Relaxed structures from a DFT study of these cases:
- solid Ni(S2CNEt2)2; molecular crystal, 2 formula units per primitive cell
- gaseous Ni(S2CNEt2)2; 2 formula units per primitive cell

They can include metastable forms, forms that only their symmetry keeps from distorting, and reference structures, such as a clean host or a free molecule. Many lattices were held, and may come from another functional.

The crystal (NiC10H20N2S4), relaxed in rev-vdW-DF2 with the lattice free:
{"group": "P2_1/c", "cell": {"a": 5.926, "b": 11.352, "c": 11.612, "beta": 95.39}, "sites": [["C", "4e", 0.0439, 0.7327, 0.2026], ["C", "4e", 0.0796, 0.6693, 0.0897], ["C", "4e", 0.3356, 0.6686, 0.3517], ["C", "4e", 0.344, 0.5446, 0.8314], ["C", "4e", 0.3955, 0.6463, 0.7522], ["H", "4e", 0.0292, 0.1789, 0.8144], ["H", "4e", 0.0717, 0.1834, 0.2461], ["H", "4e", 0.083, 0.1602, 0.4638], ["H", "4e", 0.151, 0.5807, 0.1075], ["H", "4e", 0.1616, 0.524, 0.8218], ["H", "4e", 0.1965, 0.7192, 0.0398], ["H", "4e", 0.3568, 0.6216, 0.6604], ["H", "4e", 0.3949, 0.5663, 0.9226], ["H", "4e", 0.4237, 0.1704, 0.736], ["H", "4e", 0.4366, 0.0347, 0.3079], ["N", "4e", 0.2604, 0.7486, 0.2738], ["Ni", "2b", 0.5, 0, 0], ["S", "4e", 0.1899, 0.5452, 0.3896], ["S", "4e", 0.4029, 0.1707, 0.0698]]}

A free molecule (10 C, 20 H, 2 N, 1 Ni and 4 S atoms), relaxed in rev-vdW-DF2:
37
pbc="F F F"
H 3.914 0.861 3.008
H 4.876 -0.496 3.657
H 4.259 0.762 4.756
H 1.062 -3.847 3.03
H 1.91 -3.576 4.578
H 2.5 -4.817 3.446
H -3.914 -0.861 -3.008
H -4.876 0.496 -3.657
H -4.259 -0.762 -4.756
H -1.062 3.847 -3.03
H -1.91 3.576 -4.578
H -2.5 4.817 -3.446
H 2.824 -1.298 4.931
H 1.892 0.061 4.265
H 3.945 -2.763 3.283
H 3.073 -3.04 1.759
H -2.824 1.298 -4.931
H -1.892 -0.061 -4.265
H -3.945 2.763 -3.283
H -3.073 3.04 -1.759
S 1.133 -1.811 0.521
S 0.88 0.603 1.922
S -1.133 1.811 -0.521
S -0.88 -0.603 -1.922
C 1.594 -0.957 1.935
C -1.594 0.957 -1.935
N 2.39 -1.434 2.9
N -2.39 1.434 -2.9
C 4.025 0.172 3.857
C 2.049 -3.816 3.513
C -4.025 -0.172 -3.857
C -2.049 3.816 -3.513
C 2.735 -0.618 4.068
C 2.943 -2.789 2.823
C -2.735 0.618 -4.068
C -2.943 2.789 -2.823
Ni 0 0 0
